Relaxed point defects in Co8Ir (I4/mmm)

Each is one defect in a periodic cell, named by the atoms that it adds and removes. Nearby atoms may have rearranged, and its site needn't be the most stable one. Unless it was free, the lattice is the bulk crystal's, which may come from another functional.

One Co vacancy (Co63Ir8, net moment 126.7 μB), relaxed in r2SCAN:
71
Lattice="7.5674 0 -7.149 0 -7.5674 -7.149 -7.5674 0 -7.149" pbc="T T T"
Ir 0.018 -7.549 -17.902
Co -0.003 -5.004 -17.873
Co -3.76 -6.358 -16.091
Co -1.272 -6.286 -16.098
Co 1.289 -6.278 -16.09
Co 3.788 -6.343 -16.083
Co -1.242 -3.789 -16.078
Co 1.224 -3.779 -16.083
Co -2.494 -5.099 -14.298
Co 2.492 -5.076 -14.298
Co -0.005 -5.016 -14.298
Co -0.005 -2.541 -14.298
Ir -3.839 -3.839 -12.579
Co -3.76 -6.358 -12.505
Co -1.272 -6.286 -12.498
Co 1.289 -6.278 -12.506
Co 3.788 -6.343 -12.513
Co 6.281 -6.267 -12.513
Co -6.236 -6.236 -12.548
Co -1.242 -3.789 -12.518
Co 1.224 -3.779 -12.513
Ir 3.776 -3.791 -12.512
Co -1.283 -1.283 -12.53
Co 1.3 -1.286 -12.513
Co -2.53 -2.53 -10.776
Ir 0.018 -7.549 -10.694
Co -5.067 -5.067 -10.733
Co -2.5 -5.073 -10.729
Co 2.5 -5.067 -10.714
Co 5.067 -5.073 -10.718
Co -0.003 -5.004 -10.724
Co -5.073 -2.5 -10.729
Co -0.01 -2.543 -10.734
Co 2.494 -2.5 -10.718
Co 5.037 -2.53 -10.671
Co -2.543 -0.01 -10.734
Co 2.563 -0.003 -10.723
Co -1.286 -1.286 -8.952
Co -1.286 -6.267 -8.934
Co 1.332 -6.236 -8.899
Ir -3.791 -3.791 -8.935
Co -1.248 -3.773 -8.949
Co 1.21 -3.76 -8.942
Ir 3.729 -3.839 -8.868
Co -6.267 -1.286 -8.934
Co 1.282 -1.272 -8.949
Co 6.285 -1.283 -8.917
Co -3.773 -1.248 -8.949
Co 3.779 -1.242 -8.929
Ir 0.037 -7.531 -7.149
Co -2.489 -5.066 -7.149
Co -0.005 -4.988 -7.149
Co -5.066 -2.489 -7.149
Co -2.491 -2.491 -7.149
Co -0.001 -2.55 -7.149
Co 2.469 -2.494 -7.149
Co 5.057 -2.51 -7.149
Co -4.988 -0.005 -7.149
Co -2.55 -0.001 -7.149
Ir -0.004 -0.004 -7.149
Co 2.551 -0.005 -7.149
Co 5.027 -0.005 -7.149
Co 1.21 -3.76 -5.356
Co 3.779 -1.242 -5.369
Co -1.248 -3.773 -5.349
Co -1.286 -1.286 -5.346
Co 1.282 -1.272 -5.349
Co -3.773 -1.248 -5.349
Co -0.01 -2.543 -3.564
Co -2.543 -0.01 -3.564
Co 2.563 -0.003 -3.575

One Ir vacancy (Co64Ir7, net moment 127.1 μB), relaxed in r2SCAN:
71
Lattice="7.5674 0 -7.149 0 -7.5674 -7.149 -7.5674 0 -7.149" pbc="T T T"
Co 0 -5.015 -17.877
Co -3.782 -6.337 -16.087
Co -1.285 -6.282 -16.088
Co 1.285 -6.282 -16.088
Co 3.782 -6.337 -16.087
Co -1.231 -3.785 -16.087
Co 1.231 -3.785 -16.087
Co -2.502 -5.066 -14.298
Co 2.502 -5.066 -14.298
Co 0 -5.004 -14.298
Co 0 -2.52 -14.298
Co -6.306 -6.306 -12.559
Co 6.306 -6.306 -12.559
Co -1.261 -1.261 -12.559
Co 1.261 -1.261 -12.559
Co -3.782 -6.337 -12.509
Co -1.285 -6.282 -12.508
Co 1.285 -6.282 -12.508
Co 3.782 -6.337 -12.509
Ir -3.784 -3.784 -12.516
Co -1.231 -3.785 -12.509
Co 1.231 -3.785 -12.509
Ir 3.784 -3.784 -12.516
Ir 0 0 -10.765
Co -5.079 -5.079 -10.738
Co -2.488 -5.079 -10.709
Co 2.488 -5.079 -10.709
Co 5.079 -5.079 -10.738
Co 0 -5.015 -10.719
Co 0 -2.552 -10.728
Co -5.079 -2.488 -10.709
Co -2.488 -2.488 -10.738
Co 2.488 -2.488 -10.738
Co 5.079 -2.488 -10.709
Co -2.552 0 -10.728
Co 2.552 0 -10.728
Co -1.261 -6.306 -8.888
Co 1.261 -6.306 -8.888
Ir -3.784 -3.784 -8.931
Co -1.231 -3.782 -8.938
Co 1.231 -3.782 -8.938
Ir 3.784 -3.784 -8.931
Co -6.306 -1.261 -8.888
Co -1.285 -1.285 -8.939
Co 1.285 -1.285 -8.939
Co 6.306 -1.261 -8.888
Co -3.782 -1.231 -8.938
Co 3.782 -1.231 -8.938
Co -2.481 -5.087 -7.149
Co 2.481 -5.087 -7.149
Co 0 -5.048 -7.149
Co 0 -2.563 -7.149
Co -5.087 -2.481 -7.149
Co -2.502 -2.502 -7.149
Co 2.502 -2.502 -7.149
Co 5.087 -2.481 -7.149
Co -5.048 0 -7.149
Co -2.563 0 -7.149
Ir 0 0 -7.149
Co 2.563 0 -7.149
Co 5.048 0 -7.149
Co -1.231 -3.782 -5.36
Co 1.231 -3.782 -5.36
Co -1.285 -1.285 -5.359
Co 1.285 -1.285 -5.359
Co -3.782 -1.231 -5.36
Co 3.782 -1.231 -5.36
Co 0 -2.552 -3.57
Co -2.552 0 -3.57
Co 2.552 0 -3.57
Ir 0 0 -3.533
